Relaxed point defects in AgAlZn6Te2S6 (Cm)

Each is one defect in a periodic cell, named by the atoms that it adds and removes. Nearby atoms may have rearranged, and its site needn't be the most stable one. Unless it was free, the lattice is the bulk crystal's, which may come from another functional.

Zn in place of one Te atom (Ag3Al3S18Te5Zn19, charge +2), loosely relaxed in r2SCAN:
48
Lattice="-6.4599 -3.9768 -6.841 6.5288 -3.9768 -6.9059 -0.0345 -7.9537 6.8735" pbc="T T T"
Ag 0.066 -7.928 -13.565
S -0.812 -7.947 -11.191
S 2.516 -6.024 -10.337
Zn 0.12 -9.819 -10.22
Zn 0.139 -6.082 -10.227
S -0.77 -10.058 -8.079
Zn 3.334 -6.219 -8.138
S -0.787 -5.881 -8.051
Zn -3.141 -5.762 -8.141
Al -0.043 -11.96 -7.138
Te -3.889 -7.956 -6.903
S 2.476 -7.953 -6.94
Ag -0.043 -8 -6.73
Zn -3.414 -11.912 -4.711
Zn 3.08 -7.971 -4.715
Te 5.698 -7.948 -4.669
Zn -3.73 -3.984 -4.662
Te -0.796 -11.941 -4.635
Zn -0.723 -4.026 -4.636
Zn 3.295 -11.904 -4.371
Zn -3.201 -7.981 -4.309
S -0.854 -7.936 -4.344
Zn 3.316 -3.987 -4.314
S 2.447 -9.879 -3.459
S 2.443 -6.03 -3.46
S -4.055 -10.02 -3.438
Zn 0.11 -9.822 -3.392
S -4.028 -5.905 -3.429
Zn 0.21 -6.352 -3.15
Zn -3.175 -10.145 -1.281
Zn 3.32 -9.708 -1.291
Zn 3.351 -6.206 -1.271
S -0.821 -10 -1.199
S 5.674 -9.881 -1.239
S -0.854 -5.798 -1.233
Zn -3.223 -5.733 -1.231
S -0.834 -2.091 -1.198
Al -0.008 -11.913 -0.49
Al -0.035 -3.96 -0.234
S 2.452 -7.956 -0.098
S -3.939 -11.929 -0.034
Te 2.522 -11.937 -0.032
Te -3.95 -7.966 -0.039
Ag -0.062 -7.884 0.108
S -0.887 -7.957 2.492
S 2.391 -9.879 3.393
Zn 0.06 -6.081 3.518
Zn 0.148 -9.536 3.712

Zn in place of one Te atom (Ag3Al3S18Te5Zn19, charge -2), relaxed in r2SCAN:
48
Lattice="-6.4599 -3.9768 -6.841 6.5288 -3.9768 -6.9059 -0.0345 -7.9537 6.8735" pbc="T T T"
S -0.611 -7.962 -11.198
S 2.568 -6.085 -10.278
Zn 0.227 -9.848 -10.236
Zn 0.241 -6.087 -10.228
S -0.799 -5.815 -8.159
Zn -3.132 -5.693 -8.185
S -0.769 -10.079 -8.117
Zn 3.083 -6.166 -7.821
Al -0.099 -11.995 -7.146
Te -3.909 -7.927 -6.953
S 2.466 -8.167 -6.869
Zn 2.58 -4.084 -6.881
Ag -0.064 -7.909 -6.836
Ag 6.41 -4.008 -6.84
Te -0.58 -3.951 -4.849
Zn 3.568 -3.857 -4.773
Te 5.716 -7.964 -4.693
Zn -3.24 -3.935 -4.715
Zn -3.466 -11.883 -4.61
Te -0.811 -11.935 -4.643
Zn 3.063 -8.024 -4.626
S -0.844 -7.923 -4.412
Zn -3.183 -7.944 -4.349
Zn 3.268 -11.939 -4.224
Zn 0.156 -6.054 -3.45
S 2.489 -6.031 -3.525
S -4.109 -9.942 -3.411
Zn 0.11 -9.771 -3.423
S -3.952 -5.892 -3.444
S 2.439 -9.893 -3.317
Zn 3.324 -6.183 -1.378
Zn -3.202 -10.188 -1.26
S -0.886 -9.987 -1.309
S -0.782 -5.854 -1.285
S -0.89 -2.122 -1.251
S 5.506 -9.856 -1.215
Zn -3.135 -5.823 -1.25
Zn 2.836 -9.826 -0.808
Al 0.233 -11.852 -0.613
Al -0.081 -3.957 -0.306
S -4.039 -11.936 -0.041
Te -3.991 -8.015 0.022
S 2.385 -7.748 0.013
Ag -0.154 -7.965 0.135
S -0.914 -7.957 2.55
S 2.419 -9.834 3.397
Zn 0.07 -9.84 3.515
Zn -0.023 -6.104 3.593

Zn in place of one Te atom (Ag3Al3S18Te5Zn19, charge -4), loosely relaxed in r2SCAN:
48
Lattice="-6.4599 -3.9768 -6.841 6.5288 -3.9768 -6.9059 -0.0345 -7.9537 6.8735" pbc="T T T"
S -0.725 -7.946 -11.119
S 2.528 -6.056 -10.338
Zn 0.192 -9.798 -10.229
Zn 0.204 -6.12 -10.144
S -0.717 -10.023 -8.066
S -0.853 -5.805 -8.084
Zn -3.183 -5.631 -8.13
Zn 3.312 -5.901 -7.997
Al 0.058 -11.912 -7.142
S 2.554 -7.981 -7.02
Te -3.842 -7.959 -6.94
Zn 2.49 -4.031 -6.889
Ag 0.024 -7.854 -6.785
Zn 3.037 -7.975 -4.768
Zn -3.43 -3.935 -4.75
Zn -3.387 -11.951 -4.676
Te 5.726 -7.95 -4.709
Te -0.818 -3.97 -4.715
Zn 3.226 -3.974 -4.685
Te -0.744 -11.946 -4.646
Zn -3.135 -7.95 -4.354
S -0.8 -7.949 -4.362
Zn 3.308 -11.925 -4.2
S -3.983 -9.979 -3.464
S 2.467 -9.838 -3.48
S 2.478 -6.112 -3.425
Zn 0.153 -6.044 -3.418
S -3.984 -5.93 -3.438
Zn 0.138 -9.815 -3.339
S 5.813 -9.736 -1.304
Zn 3.371 -6.258 -1.3
Zn -3.1 -5.752 -1.261
S -0.677 -2.174 -1.276
Zn -3.2 -10.223 -1.236
S -0.874 -10.065 -1.244
S -0.735 -5.918 -1.229
Zn 3.145 -10.025 -1.065
Al 0.204 -11.924 -0.336
Al -0.001 -4.006 -0.304
S -4.198 -11.909 -0.065
Ag 4.981 -11.892 0.023
Te -3.864 -7.956 0.009
S 2.492 -7.922 -0.041
Ag -0.038 -8.056 0.148
S -0.86 -7.943 2.557
S 2.447 -9.819 3.426
Zn 0.126 -9.851 3.473
Zn 0.132 -6.073 3.511

Zn in place of one Te atom (Ag3Al3S18Te5Zn19, charge +1, atomic moments summing to 0.5 μB), relaxed in r2SCAN:
48
Lattice="-6.4599 -3.9768 -6.841 6.5288 -3.9768 -6.9059 -0.0345 -7.9537 6.8735" pbc="T T T"
Ag 0.139 -7.914 -13.559
S -0.81 -7.954 -11.225
Zn 0.158 -6.089 -10.268
S 2.536 -6.039 -10.334
Zn 0.117 -9.807 -10.224
Zn -3.116 -5.783 -8.173
S -0.78 -10.042 -8.081
Zn 3.343 -6.189 -8.107
S -0.782 -5.906 -8.148
Al -0.057 -11.95 -7.146
Te -3.91 -7.956 -6.902
S 2.469 -7.951 -6.939
Ag -0.069 -7.952 -6.74
Zn -3.416 -11.938 -4.692
Zn 3.077 -7.964 -4.712
Zn -3.689 -3.981 -4.677
Zn -0.53 -3.896 -4.681
Te -0.784 -11.921 -4.65
Te 5.703 -7.971 -4.628
Zn 3.306 -11.916 -4.371
Zn 3.304 -3.959 -4.38
Zn -3.197 -7.958 -4.321
S -0.852 -7.851 -4.342
S 2.449 -9.879 -3.469
S 2.439 -6.009 -3.473
S -4.054 -10.012 -3.446
Zn 0.107 -9.773 -3.42
S -4.027 -5.887 -3.424
Zn 0.163 -6.182 -3.163
Zn 0.079 -1.88 -3.204
Zn -3.136 -10.121 -1.298
S -0.803 -10.017 -1.265
Zn 3.313 -9.719 -1.283
Zn 3.331 -6.197 -1.282
S 5.68 -9.883 -1.231
S -0.844 -5.834 -1.156
Zn -3.208 -5.728 -1.222
S -0.83 -2.055 -1.105
Al -0.17 -11.952 -0.314
Al -0.068 -3.957 -0.199
S -3.883 -11.927 -0.052
Te 2.474 -11.923 -0.063
S 2.454 -7.951 -0.092
Te -3.966 -7.964 -0.042
Ag -0.08 -7.988 0.159
S -0.884 -8.038 2.549
S 2.374 -9.886 3.394
Zn 0.056 -6.145 3.525

Zn in place of one Te atom (Ag3Al3S18Te5Zn19, charge -1, atomic moments summing to 0.5 μB), loosely relaxed in r2SCAN:
48
Lattice="-6.4599 -3.9768 -6.841 6.5288 -3.9768 -6.9059 -0.0345 -7.9537 6.8735" pbc="T T T"
S -0.652 -7.963 -11.169
S 2.567 -6.055 -10.267
Zn 0.21 -9.836 -10.214
Zn 0.225 -6.093 -10.212
Zn -3.14 -5.7 -8.166
S -0.79 -10.085 -8.095
S -0.8 -5.835 -8.144
Zn 3.281 -6.172 -7.974
Al -0.112 -11.988 -7.121
S 2.466 -8.029 -6.895
Te -3.918 -7.944 -6.925
Ag -0.085 -7.936 -6.809
Zn 2.542 -4.03 -6.832
Ag 6.424 -4 -6.77
Te -0.591 -3.95 -4.831
Te 5.707 -7.957 -4.67
Zn 3.495 -3.968 -4.66
Zn -3.253 -3.946 -4.71
Zn -3.454 -11.932 -4.617
Te -0.813 -11.939 -4.621
Zn 3.064 -7.965 -4.648
S -0.854 -7.91 -4.394
Zn 3.276 -11.952 -4.295
Zn -3.191 -7.953 -4.327
S 2.473 -6.031 -3.469
S -4.106 -9.978 -3.422
S 2.426 -9.901 -3.401
Zn 0.072 -9.76 -3.408
Zn 0.132 -6.045 -3.42
S -3.97 -5.881 -3.443
Zn -3.21 -10.18 -1.264
S -0.895 -9.963 -1.297
Zn 3.3 -6.214 -1.312
S -0.806 -5.845 -1.259
S 5.535 -9.882 -1.22
Zn -3.165 -5.755 -1.246
S -0.847 -2.097 -1.234
Zn 3.073 -9.779 -1.123
Al 0.154 -11.849 -0.612
Al -0.084 -3.967 -0.271
S -4.041 -11.927 -0.035
Te -3.999 -7.977 -0.015
S 2.402 -7.901 -0.015
Ag -0.144 -7.946 0.137
S -0.916 -7.964 2.541
S 2.429 -9.882 3.405
Zn 0.084 -9.834 3.493
Zn -0.008 -6.113 3.555

Zn in place of one Te atom (Ag3Al3S18Te5Zn19, charge -3, atomic moments summing to 0.6 μB), relaxed in r2SCAN:
48
Lattice="-6.4599 -3.9768 -6.841 6.5288 -3.9768 -6.9059 -0.0345 -7.9537 6.8735" pbc="T T T"
S -0.73 -7.947 -11.128
S 2.517 -6.038 -10.363
Zn 0.188 -9.795 -10.217
Zn 0.188 -6.115 -10.148
S -0.746 -10.029 -8.062
S -0.856 -5.832 -8.077
Zn 3.387 -5.841 -8.121
Zn -3.189 -5.654 -8.102
Al 0.04 -11.9 -7.122
S 2.569 -7.855 -6.998
Te -3.857 -8 -6.917
Zn 2.453 -4 -6.88
Ag 0.03 -7.883 -6.776
Zn -3.383 -11.965 -4.686
Zn 3.072 -7.947 -4.737
Te 5.741 -7.946 -4.693
Zn -3.436 -3.954 -4.743
Te -0.825 -3.987 -4.689
Zn 3.253 -3.891 -4.659
Te -0.74 -11.94 -4.635
S -0.8 -7.956 -4.355
Zn 3.317 -11.925 -4.263
Zn -3.138 -7.953 -4.332
S -4 -9.998 -3.466
S 2.476 -9.857 -3.471
Zn 0.142 -6.063 -3.393
S 2.472 -6.082 -3.432
S -3.992 -5.924 -3.425
Zn 0.133 -9.81 -3.322
S 5.823 -9.76 -1.29
Zn 3.338 -6.308 -1.295
S -0.675 -2.17 -1.263
Zn -3.206 -10.225 -1.234
S -0.875 -10.062 -1.232
Zn 3.357 -10.03 -1.198
S -0.763 -5.915 -1.211
Zn -3.129 -5.667 -1.247
Al 0.125 -11.935 -0.319
Al -0.011 -4.016 -0.282
S -4.196 -11.912 -0.056
S 2.522 -8.073 -0.079
Ag 4.947 -11.905 0.016
Te -3.881 -7.92 -0.014
Ag -0.027 -8.046 0.141
S -0.856 -7.96 2.544
S 2.441 -9.818 3.447
Zn 0.119 -9.861 3.471
Zn 0.12 -6.092 3.484

Zn in place of one Ag atom (Ag2Al3S18Te6Zn19, charge +1), relaxed in r2SCAN:
48
Lattice="-6.4599 -3.9768 -6.841 6.5288 -3.9768 -6.9059 -0.0345 -7.9537 6.8735" pbc="T T T"
Zn 0.045 -7.951 -13.631
S -0.743 -7.949 -11.385
Zn 0.146 -9.823 -10.261
S 2.489 -6.031 -10.302
Zn 0.139 -6.081 -10.237
S -0.775 -10.076 -8.114
Zn 3.367 -6.186 -8.124
S -0.821 -5.88 -8.095
Zn -3.185 -5.759 -8.129
Al -0.017 -11.946 -7.108
Te -3.901 -7.967 -6.877
S 2.495 -7.949 -6.948
Ag -0.061 -7.98 -6.722
Zn -3.413 -11.94 -4.683
Zn 3.082 -7.957 -4.707
Te -0.784 -11.909 -4.624
Te 5.708 -7.98 -4.63
Zn -3.434 -3.981 -4.635
Te -0.824 -3.967 -4.631
Zn 3.303 -3.973 -4.385
Zn 3.301 -11.936 -4.327
Zn -3.169 -7.959 -4.278
S -0.833 -7.942 -4.313
S 2.458 -9.877 -3.451
S 2.464 -6.011 -3.473
S -4.053 -10.021 -3.431
S -4.046 -5.906 -3.417
Zn 0.105 -9.79 -3.316
Zn 0.108 -6.075 -3.35
Zn -3.215 -10.174 -1.258
Zn 3.313 -9.725 -1.276
Zn 3.32 -6.208 -1.292
S -0.861 -10.053 -1.187
S -0.807 -5.805 -1.204
Zn -3.172 -5.729 -1.244
S 5.724 -9.961 -1.143
S -0.757 -1.973 -1.117
Al -0.111 -11.944 -0.256
Al -0.05 -3.953 -0.202
Te 2.514 -11.932 -0.072
S 2.459 -7.962 -0.083
S -4.16 -11.938 -0.015
Te -3.934 -7.955 -0.02
Ag -0.099 -7.944 0.137
S -0.887 -7.956 2.548
S 2.412 -9.888 3.404
Zn 0.061 -9.806 3.513
Zn 0.076 -6.129 3.542

Zn in place of one Al atom (Ag3Al2S18Te6Zn19, charge -1), loosely relaxed in r2SCAN:
48
Lattice="-6.4599 -3.9768 -6.841 6.5288 -3.9768 -6.9059 -0.0345 -7.9537 6.8735" pbc="T T T"
S -0.824 -7.943 -11.174
S 2.476 -6.029 -10.334
Zn 0.123 -9.833 -10.234
Zn 0.134 -6.082 -10.22
Zn 3.411 -6.214 -8.165
S -0.762 -10.039 -8.068
S -0.769 -5.852 -8.074
Zn -3.143 -5.757 -8.109
Al -0.043 -11.934 -7.127
S 2.499 -7.958 -6.961
Te -3.875 -7.958 -6.901
Ag -0.036 -7.953 -6.719
Ag 6.42 -3.994 -6.735
Zn -3.419 -11.939 -4.677
Zn 3.117 -7.954 -4.715
Te 5.711 -7.949 -4.658
Zn -3.418 -3.982 -4.678
Te -0.792 -11.927 -4.635
Te -0.788 -3.981 -4.617
Zn 3.304 -11.932 -4.343
S -0.843 -7.961 -4.335
Zn -3.187 -7.943 -4.344
Zn 3.294 -3.985 -4.323
S 2.441 -9.879 -3.459
S 2.446 -6.041 -3.455
S -4.044 -10.007 -3.432
Zn 0.094 -9.808 -3.353
S -4.053 -5.894 -3.433
Zn 0.092 -6.119 -3.306
Zn -3.177 -10.183 -1.255
Zn 3.31 -9.717 -1.278
Zn 3.337 -6.173 -1.271
Zn -3.135 -5.731 -1.273
S -0.819 -10.048 -1.206
S 5.671 -9.845 -1.221
S -0.83 -5.902 -1.219
S -0.821 -2.028 -1.218
Zn -0.041 -3.968 -0.267
Al -0.077 -11.926 -0.234
Te 2.541 -11.945 -0.054
S 2.456 -7.949 -0.08
S -4.043 -11.932 -0.045
Te -3.954 -7.959 -0.033
Ag -0.112 -7.934 0.138
S -0.888 -7.935 2.538
S 2.404 -9.874 3.417
Zn 0.052 -6.064 3.523
Zn 0.038 -9.789 3.553

Al in place of one S atom (Ag3Al4S17Te6Zn18, charge +1), relaxed in r2SCAN:
48
Lattice="-6.4599 -3.9768 -6.841 6.5288 -3.9768 -6.9059 -0.0345 -7.9537 6.8735" pbc="T T T"
S -0.828 -7.947 -11.045
Zn 0.168 -6.051 -10.171
Zn 0.143 -9.834 -10.127
S 2.494 -5.975 -10.134
Zn -3.046 -5.345 -8.429
S -0.777 -5.844 -8.061
S -0.764 -10.089 -8.01
Zn 3.371 -6.211 -7.993
Al -0.002 -12.01 -7.122
Te -3.861 -7.678 -6.982
S 2.509 -8.035 -6.895
Ag -0.039 -7.955 -6.727
Ag 6.198 -3.981 -6.62
Te -0.789 -11.964 -4.653
Zn 3.102 -7.951 -4.667
Te -0.948 -3.972 -4.662
Te 5.731 -7.924 -4.644
Zn -3.162 -7.9 -4.391
Zn 3.321 -11.982 -4.35
S -0.833 -7.938 -4.333
Zn -3.613 -4.002 -4.298
Zn 3.292 -3.984 -4.308
S -4.045 -9.994 -3.65
S 2.482 -9.914 -3.498
S 2.421 -6.003 -3.464
Zn 0.145 -9.815 -3.432
Zn 0.066 -6.067 -3.351
S -4.048 -6.004 -3.232
Zn -3.02 -10.512 -1.65
S -0.766 -10.045 -1.283
S 5.738 -9.93 -1.261
Zn 3.349 -9.733 -1.33
Zn 3.332 -6.094 -1.299
S -0.764 -5.82 -1.173
S -0.782 -2.029 -1.187
Zn -3.114 -5.867 -1.1
Al -0.074 -11.909 -0.247
S 2.467 -7.925 -0.208
Al -0.017 -3.924 -0.227
Te 2.537 -11.904 -0.01
Te -3.909 -8.308 -0.043
Ag -0.071 -7.973 0.112
Al -4.249 -11.807 0.209
Zn 3.034 -7.975 2.005
S -0.883 -7.955 2.492
S 2.361 -9.861 3.276
Zn 0.006 -9.819 3.473
Zn 0.083 -6.113 3.455

Al in place of one S atom (Ag3Al4S17Te6Zn18, charge +3), loosely relaxed in r2SCAN:
48
Lattice="-6.4599 -3.9768 -6.841 6.5288 -3.9768 -6.9059 -0.0345 -7.9537 6.8735" pbc="T T T"
Ag 0.017 -7.913 -13.545
S -0.909 -8.019 -11.235
Zn -0.137 -6.116 -10.268
Zn 0.09 -9.822 -10.202
Zn -3.121 -5.865 -8.206
S -0.777 -9.974 -8.06
S -0.77 -5.891 -8.079
Zn 3.581 -6.193 -7.552
Al -0.103 -11.854 -7.108
S 2.431 -7.986 -6.902
S -3.987 -4.009 -6.903
Te -3.88 -7.96 -6.833
Ag -0.123 -7.942 -6.649
Al 1.739 -14.256 -5.25
Zn -3.225 -4.525 -4.751
Zn -3.431 -11.945 -4.666
Zn 3.074 -7.858 -4.657
Te -0.788 -11.865 -4.605
Te 5.701 -7.96 -4.631
Te -0.767 -3.976 -4.602
Zn 3.579 -11.285 -4.527
Zn 3.199 -3.983 -4.355
S -0.84 -7.948 -4.269
Zn -3.149 -8.041 -4.239
S -4.025 -10.05 -3.379
S 2.452 -9.727 -3.368
S 2.431 -5.985 -3.415
Zn 0.111 -9.776 -3.289
Zn 0.109 -6.111 -3.29
S -4.087 -6.034 -3.314
Zn -3.051 -10.229 -1.302
Zn 3.336 -6.184 -1.259
Zn -3.079 -5.604 -1.266
S 5.732 -9.823 -1.184
Zn 3.39 -9.666 -1.216
S -0.801 -5.861 -1.155
S -0.774 -10.023 -1.147
S -0.739 -2.068 -1.128
Al -0.083 -11.948 -0.252
Al -0.014 -3.997 -0.186
Te 2.525 -11.902 -0.094
S 2.485 -7.935 -0.049
Te -3.974 -8.059 0.056
Ag -0.033 -7.935 0.163
S -0.808 -7.908 2.562
S 2.37 -9.879 3.402
Zn 0.022 -9.798 3.557
Zn 0.115 -6.054 3.577

Al in place of one S atom (Ag3Al4S17Te6Zn18, charge +5), relaxed in r2SCAN:
48
Lattice="-6.4599 -3.9768 -6.841 6.5288 -3.9768 -6.9059 -0.0345 -7.9537 6.8735" pbc="T T T"
S -0.291 -7.56 -11.468
Zn 0.25 -9.712 -10.246
S -0.778 -9.85 -8.209
Zn -3.267 -5.908 -8.224
S -0.912 -5.849 -8.001
Zn 3.548 -6.271 -7.558
Al -0.071 -11.643 -7.123
S 2.424 -8.071 -6.887
Te -3.908 -7.988 -6.831
Ag -0.109 -7.915 -6.705
Al 0.761 -14.527 -6.319
Zn -3.172 -4.595 -4.902
Zn -3.425 -11.805 -4.7
Te 5.719 -7.89 -4.652
Zn 3.088 -7.831 -4.671
Te -0.805 -11.588 -4.634
Te -0.758 -3.906 -4.634
Zn 3.539 -11.296 -4.445
Zn 2.733 -3.9 -4.433
S -0.814 -7.861 -4.348
Zn -3.097 -8.027 -4.249
S 2.443 -5.938 -3.462
Zn -0.468 -13.691 -3.292
S -3.997 -9.972 -3.348
S 2.494 -9.653 -3.332
Zn 0.103 -6.055 -3.33
S -3.983 -6.005 -3.331
Zn 0.164 -9.592 -3.246
Zn -2.98 -10.161 -1.314
Zn 3.337 -6.139 -1.318
Zn -2.981 -5.514 -1.324
S -0.821 -2.342 -1.304
Zn 3.379 -9.659 -1.177
S -0.8 -6.076 -1.169
S -0.729 -9.97 -1.138
S 5.807 -9.737 -1.087
Al -0.09 -11.912 -0.263
Al -0.035 -4.211 -0.256
Te 2.545 -11.923 -0.161
S -4.098 -11.96 -0.07
S 2.53 -7.885 -0.079
Te -4.109 -8.335 0.332
Ag 0.041 -8.021 0.3
Ag 0.215 -1.566 0.784
S -0.809 -7.763 2.627
S 2.355 -9.777 3.344
Zn 0.004 -9.686 3.485
Zn 0.188 -5.956 3.611

Al in place of one S atom (Ag3Al4S17Te6Zn18, charge -1), relaxed in r2SCAN:
48
Lattice="-6.4599 -3.9768 -6.841 6.5288 -3.9768 -6.9059 -0.0345 -7.9537 6.8735" pbc="T T T"
Ag 0.352 -8.045 -13.179
S -0.902 -7.961 -10.999
Zn 0.101 -9.866 -10.151
Zn 0.163 -6.054 -10.161
S 2.497 -5.948 -10.223
Zn -3.193 -5.824 -8.275
Zn 3.424 -6.138 -8.096
S -0.755 -5.881 -8.081
S -0.82 -10.143 -8.036
Al 0.005 -12.008 -7.094
Te -3.891 -8.053 -6.961
S 2.495 -7.885 -6.937
Ag -0.055 -7.996 -6.779
Te -1.12 -3.951 -4.774
Zn -3.423 -11.948 -4.679
Te 5.723 -7.981 -4.664
Zn 3.092 -7.941 -4.716
Te -0.779 -11.934 -4.609
Zn -4.058 -3.956 -4.606
Zn 3.318 -11.928 -4.372
Zn -3.208 -7.931 -4.37
S -0.855 -7.944 -4.378
Zn 3.242 -4.028 -4.364
S -4.01 -9.97 -3.496
S 2.539 -9.866 -3.46
Zn -0.012 -6.003 -3.469
S 2.367 -6.046 -3.486
Zn 0.198 -9.772 -3.426
S -4.091 -5.955 -3.313
Zn -2.968 -10.068 -1.322
S -0.619 -9.91 -1.282
Zn 3.406 -9.793 -1.259
Zn 3.267 -6.283 -1.301
S -0.816 -5.798 -1.255
Zn -3.178 -5.683 -1.18
S -0.743 -2.001 -1.155
S 5.793 -9.99 -1.137
Al -0.147 -11.883 -0.311
Al -0.033 -3.945 -0.268
Al -3.827 -11.899 -0.162
S 2.488 -8.043 -0.088
Te 2.501 -11.947 -0.049
Te -3.914 -7.884 -0.021
Ag -0.059 -7.848 0.166
S -0.869 -7.935 2.545
S 2.318 -9.96 3.265
Zn -0.036 -9.881 3.461
Zn 0.123 -6.117 3.579

Al in place of one S atom (Ag3Al4S17Te6Zn18, charge -3), relaxed in r2SCAN:
48
Lattice="-6.4599 -3.9768 -6.841 6.5288 -3.9768 -6.9059 -0.0345 -7.9537 6.8735" pbc="T T T"
Ag -0.011 -7.862 -13.399
S -0.978 -7.955 -11.116
Al 2.462 -6.005 -10.358
Zn 0.165 -9.758 -10.273
Zn 0.161 -6.191 -10.007
Zn 3.549 -6.455 -8.333
Zn -3.237 -5.79 -8.225
S -0.74 -10.048 -8.095
S -0.947 -5.895 -7.936
Al 0.005 -11.917 -7.089
Te 2.591 -4.083 -6.996
Te -3.876 -8.02 -6.898
S 2.522 -7.983 -6.822
Ag -0.003 -7.948 -6.716
Zn -3.61 -3.825 -4.887
Zn -3.414 -11.903 -4.721
Te -0.826 -11.941 -4.631
Zn 3.078 -7.926 -4.626
Te 5.718 -7.949 -4.638
Te -0.831 -3.972 -4.644
Zn 3.182 -3.979 -4.448
Zn -3.172 -7.953 -4.267
S -0.832 -7.957 -4.292
Zn 3.367 -11.924 -4.203
S -4.038 -5.915 -3.543
S -4.016 -9.995 -3.449
Zn 0.124 -9.846 -3.364
S 2.458 -9.776 -3.409
Zn 0.089 -6.051 -3.373
S 2.428 -5.999 -3.424
Zn -3.257 -5.654 -1.356
Zn -3.157 -10.135 -1.259
Zn 3.378 -6.232 -1.295
S -0.789 -10.084 -1.202
Zn 3.304 -9.777 -1.24
S 5.693 -9.819 -1.209
S -0.848 -5.831 -1.22
S -0.612 -2.061 -1.09
S -4.112 -11.953 -0.286
Al -0.053 -11.993 -0.227
Al -0.025 -4.001 -0.222
S 2.441 -7.964 -0.114
Te -3.914 -7.89 -0.095
Ag -0.123 -7.952 0.103
S -0.757 -7.877 2.531
S 2.38 -9.882 3.319
Zn 0.018 -9.806 3.533
Zn 0.119 -6.059 3.566

Al in place of one S atom (Ag3Al4S17Te6Zn18, charge +2, atomic moments summing to 0.5 μB), relaxed in r2SCAN:
48
Lattice="-6.4599 -3.9768 -6.841 6.5288 -3.9768 -6.9059 -0.0345 -7.9537 6.8735" pbc="T T T"
S -0.798 -7.949 -11.102
Zn 0.115 -9.851 -10.163
Zn 0.14 -6.049 -10.18
S 2.474 -5.976 -10.163
Zn -3.072 -5.673 -8.346
S -0.763 -10.078 -8.034
Zn 3.369 -6.213 -8.002
S -0.788 -5.853 -8.049
Al -0.035 -11.991 -7.124
S 2.495 -8.032 -6.919
Te -3.894 -7.802 -6.946
Ag -0.043 -7.973 -6.724
Ag 6.196 -3.972 -6.665
Zn -3.409 -11.955 -4.812
Zn 3.086 -7.959 -4.691
Te 5.707 -7.938 -4.655
Te -0.917 -3.974 -4.664
Te -0.789 -11.958 -4.646
Zn -3.141 -7.926 -4.379
Zn 3.335 -11.957 -4.306
S -0.825 -7.939 -4.332
Zn 3.298 -3.995 -4.32
Zn -3.485 -4 -4.212
S -4.065 -10.005 -3.625
S 2.482 -9.906 -3.492
S 2.439 -6.016 -3.462
Zn 0.154 -9.816 -3.441
Zn 0.097 -6.084 -3.347
S -4.068 -6.007 -3.29
Zn -2.988 -10.17 -1.643
S -0.744 -10.024 -1.268
S 5.742 -9.923 -1.261
Zn 3.343 -9.737 -1.328
Zn 3.344 -6.152 -1.301
S -0.782 -5.844 -1.191
S -0.785 -2.046 -1.192
Zn -3.118 -5.827 -1.15
Al -0.074 -11.912 -0.255
S 2.469 -7.952 -0.182
Al -0.057 -3.952 -0.231
Te 2.539 -11.911 -0.019
Te -3.934 -8.228 -0.005
Ag -0.056 -7.955 0.126
Al -4.257 -11.626 0.157
S -0.883 -7.964 2.496
S 2.369 -9.856 3.31
Zn 0.013 -9.813 3.487
Zn 0.055 -6.11 3.452

Al in place of one S atom (Ag3Al4S17Te6Zn18, charge +4, atomic moments summing to 0.5 μB), loosely relaxed in r2SCAN:
48
Lattice="-6.4599 -3.9768 -6.841 6.5288 -3.9768 -6.9059 -0.0345 -7.9537 6.8735" pbc="T T T"
S -0.836 -7.834 -11.332
Zn 0.187 -9.796 -10.202
Zn -3.267 -5.806 -8.188
S -0.773 -9.907 -8.132
S -0.891 -5.86 -7.995
Zn 3.573 -6.214 -7.622
Al 0.015 -11.714 -7.111
Te -3.89 -7.964 -6.858
S 2.463 -7.991 -6.921
Ag -0.058 -7.933 -6.68
Al 0.541 -14.567 -6.053
Zn -3.186 -4.498 -4.898
Zn -3.376 -11.831 -4.684
Zn 3.067 -7.811 -4.687
Te -0.735 -11.691 -4.608
Zn 3.559 -11.254 -4.56
Te 5.712 -7.948 -4.648
Te -0.765 -3.924 -4.634
Zn 3.132 -3.916 -4.449
Zn -3.128 -7.97 -4.256
S -0.821 -7.891 -4.325
S 2.464 -5.916 -3.465
S -3.972 -9.972 -3.363
S 2.504 -9.661 -3.355
S -4.021 -5.92 -3.359
Zn -0.532 -13.845 -3.312
Zn 0.128 -6.057 -3.35
Zn 0.161 -9.627 -3.222
Zn 3.343 -6.155 -1.315
S -0.782 -2.283 -1.322
Zn -3.067 -10.103 -1.25
Zn 3.405 -9.64 -1.201
S -0.782 -6.018 -1.21
Zn -3.073 -5.713 -1.209
S -0.776 -9.992 -1.131
S 5.823 -9.783 -1.067
Al -0.078 -11.917 -0.265
Al -0.032 -4.168 -0.285
Te 2.558 -11.904 -0.182
S 2.535 -7.891 -0.06
S -4.178 -11.885 -0.027
Te -3.914 -7.94 0.029
Ag 0.026 -7.977 0.234
Ag 0.212 -1.456 0.779
S -0.801 -7.802 2.599
S 2.412 -9.804 3.346
Zn 0.07 -9.721 3.435
Zn 0.205 -6.02 3.613
